Relaxed structures: Fm-3m SrS(100) on Fd-3m ZnCr2O4(100)

2 cells of SrS(100) on 1 of ZnCr2O4(100), with [010] along [011]; the film is strained by −2.1% and −3.2% in the plane and +1.0% along its normal. The learned potential PET-MAD placed the film on the substrate, for up to three pairs of terminations. DFT then relaxed up to 6 Å on each side of the interface, with the rest of the substrate held and the rest of the film rigid, and the same atoms of each slab alone.

The interface (18 Cr, 36 O, 12 S, 12 Sr and 9 Zn atoms), relaxed in r2SCAN+rVV10:
87
Lattice="5.8641 0 0 -0.0701 5.8637 0 0 0 50.4" pbc="T T F"
O 0.386 0.128 6.828
O 2.293 2.94 7.224
Cr 1.266 1.533 7.298
Zn -0.014 4.917 8.304
Cr 2.898 3.001 9.033
O 1.526 1.418 9.236
O 4.161 1.53 9.158
O 4.214 4.498 9.261
O 1.581 4.51 9.389
Cr 2.959 0.134 9.474
Zn 5.731 1.479 10.315
O 2.897 3.095 11.198
O 5.818 3.069 11.447
Cr 1.427 4.387 11.355
Cr 4.345 4.372 11.356
O 2.903 5.741 11.353
O 5.789 5.723 11.445
Zn 2.915 1.546 12.396
O 1.291 4.415 13.338
O 4.468 4.38 13.338
Cr 0 0 13.438
Cr -0.035 2.932 13.438
O 4.503 1.449 13.537
O 1.326 1.483 13.537
Zn 2.88 4.398 14.48
O 5.845 0.122 15.424
O -0.016 2.809 15.424
Cr 1.448 1.466 15.523
Cr 4.381 1.466 15.523
O 2.913 0.122 15.623
O 2.916 2.809 15.623
Zn -0.052 4.398 16.566
O 1.571 1.449 17.51
O 4.258 1.483 17.51
Cr 2.932 0 17.609
Cr 2.897 2.932 17.609
O 1.536 4.38 17.708
O 4.223 4.415 17.708
Zn -0.018 1.466 18.652
O 2.878 3.054 19.595
O 2.881 5.741 19.595
Cr 1.413 4.398 19.695
Cr 4.346 4.398 19.695
O 5.81 3.054 19.794
O -0.051 5.741 19.794
Zn 2.879 1.466 20.736
O 1.273 4.423 21.665
O 4.476 4.383 21.677
Cr 0.001 0.006 21.775
Cr -0.022 2.927 21.778
O 1.313 1.472 21.884
O 4.499 1.455 21.87
Zn 2.851 4.478 22.792
O -0.031 2.806 23.736
O 5.808 0.151 23.79
Cr 4.311 1.49 23.773
O 2.954 0.176 23.906
Cr 1.491 1.463 23.927
O 2.898 2.86 23.909
Zn 5.284 4.416 24.677
O 1.677 1.717 25.828
Cr 2.512 3.301 25.852
O 4.212 3.844 26.054
S 1.808 3.877 28.066
Sr 1.786 0.926 28.153
S 4.731 0.929 28.39
Sr 4.75 3.867 28.377
S 1.811 0.928 31.303
Sr 4.743 0.931 31.326
Sr 1.794 3.858 31.359
S 4.723 3.862 31.379
Sr 1.814 0.932 34.374
S 4.746 0.932 34.374
S 1.779 3.864 34.374
Sr 4.711 3.864 34.374
S 1.814 0.932 37.417
Sr 4.746 0.932 37.417
Sr 1.779 3.864 37.417
S 4.711 3.864 37.417
S 4.75 0.936 40.445
S 1.783 3.868 40.445
Sr 1.818 0.934 40.463
Sr 4.715 3.866 40.463
Sr 4.75 0.933 43.434
Sr 1.783 3.865 43.434
S 1.819 0.935 43.478
S 4.716 3.867 43.478

The strained slab of Fm-3m SrS(100) alone (12 S and 12 Sr atoms), relaxed in r2SCAN+rVV10:
24
Lattice="5.8641 0 0 -0.0701 5.8637 0 0 0 28.8" pbc="T T F"
S 4.723 0.951 6.816
S 1.754 3.883 6.816
Sr 1.79 0.95 6.858
Sr 4.686 3.882 6.865
S 1.787 0.951 9.85
Sr 4.72 0.95 9.832
Sr 1.754 3.882 9.833
S 4.685 3.883 9.852
Sr 1.787 0.95 12.88
S 4.719 0.95 12.88
S 1.752 3.881 12.88
Sr 4.684 3.881 12.88
S 1.787 0.95 15.924
Sr 4.719 0.95 15.924
Sr 1.752 3.881 15.924
S 4.684 3.881 15.924
Sr 1.791 0.952 18.969
S 4.723 0.954 18.951
S 1.756 3.886 18.951
Sr 4.688 3.884 18.969
Sr 4.723 0.951 21.94
Sr 1.756 3.883 21.94
S 1.792 0.953 21.984
S 4.689 3.885 21.984

The interface (18 Cr, 36 O, 12 S, 12 Sr and 9 Zn atoms), relaxed in r2SCAN+rVV10:
87
Lattice="5.8641 0 0 -0.0701 5.8637 0 0 0 50.4" pbc="T T F"
O 5.64 0.025 6.945
O 0.963 3.127 7.041
Cr 0.5 1.507 7.349
Zn 0.007 4.417 8.04
O 1.57 1.398 9.103
O 4.154 1.536 9.122
Cr 2.992 0.053 9.345
Cr 2.834 2.919 9.274
O 4.186 4.396 9.262
O 1.605 4.446 9.363
Zn 5.77 1.459 10.277
O 2.878 3.068 11.244
Cr 1.419 4.415 11.333
Cr 4.354 4.374 11.312
O 2.906 5.735 11.278
O 5.822 3.061 11.413
O -0.068 5.73 11.417
Zn 2.916 1.482 12.391
O 1.291 4.415 13.311
O 4.468 4.38 13.311
Cr 0 0 13.41
Cr -0.035 2.932 13.41
O 4.503 1.449 13.51
O 1.326 1.483 13.51
Zn 2.88 4.398 14.453
O 5.845 0.122 15.397
O -0.016 2.809 15.397
Cr 1.448 1.466 15.496
Cr 4.381 1.466 15.496
O 2.913 0.122 15.595
O 2.916 2.809 15.595
Zn -0.052 4.398 16.539
O 1.571 1.449 17.482
O 4.258 1.483 17.482
Cr 2.932 0 17.582
Cr 2.897 2.932 17.582
O 1.536 4.38 17.681
O 4.223 4.415 17.681
Zn -0.018 1.466 18.625
O 2.878 3.054 19.568
O 2.881 5.741 19.568
Cr 1.413 4.398 19.667
Cr 4.346 4.398 19.667
O 5.81 3.054 19.767
O -0.051 5.741 19.767
Zn 2.903 1.465 20.706
O 4.462 4.397 21.647
Cr 5.814 2.951 21.748
O 1.298 4.418 21.653
O 4.512 1.438 21.825
Cr -0.053 5.852 21.766
O 1.32 1.5 21.864
Zn 2.887 4.493 22.864
Cr 4.325 1.456 23.741
O 5.793 2.817 23.675
O 5.86 0.157 23.769
Cr 1.449 1.54 23.796
O 2.851 0.251 23.884
O 2.962 2.833 23.927
Zn -0.002 4.389 24.938
Cr 3.084 3.231 25.904
O 1.305 3.294 25.914
O 4.204 4.589 25.907
Sr 3.614 5.694 28.101
S 3.511 2.73 28.185
Sr 0.59 2.863 28.223
S 0.666 5.812 28.256
S 3.575 5.744 31.215
Sr 0.641 5.771 31.222
S 0.649 2.841 31.261
Sr 3.579 2.815 31.278
Sr 0.665 2.826 34.276
S 3.597 2.826 34.276
S 0.63 5.758 34.276
Sr 3.562 5.758 34.276
S 0.665 2.826 37.319
Sr 3.597 2.826 37.319
Sr 0.63 5.758 37.319
S 3.562 5.758 37.319
S 3.602 2.831 40.347
S 0.635 5.762 40.347
Sr 0.669 2.829 40.365
Sr 3.566 5.761 40.365
Sr 3.602 2.828 43.336
Sr 0.635 5.76 43.336
S 0.67 2.829 43.38
S 3.567 5.761 43.38
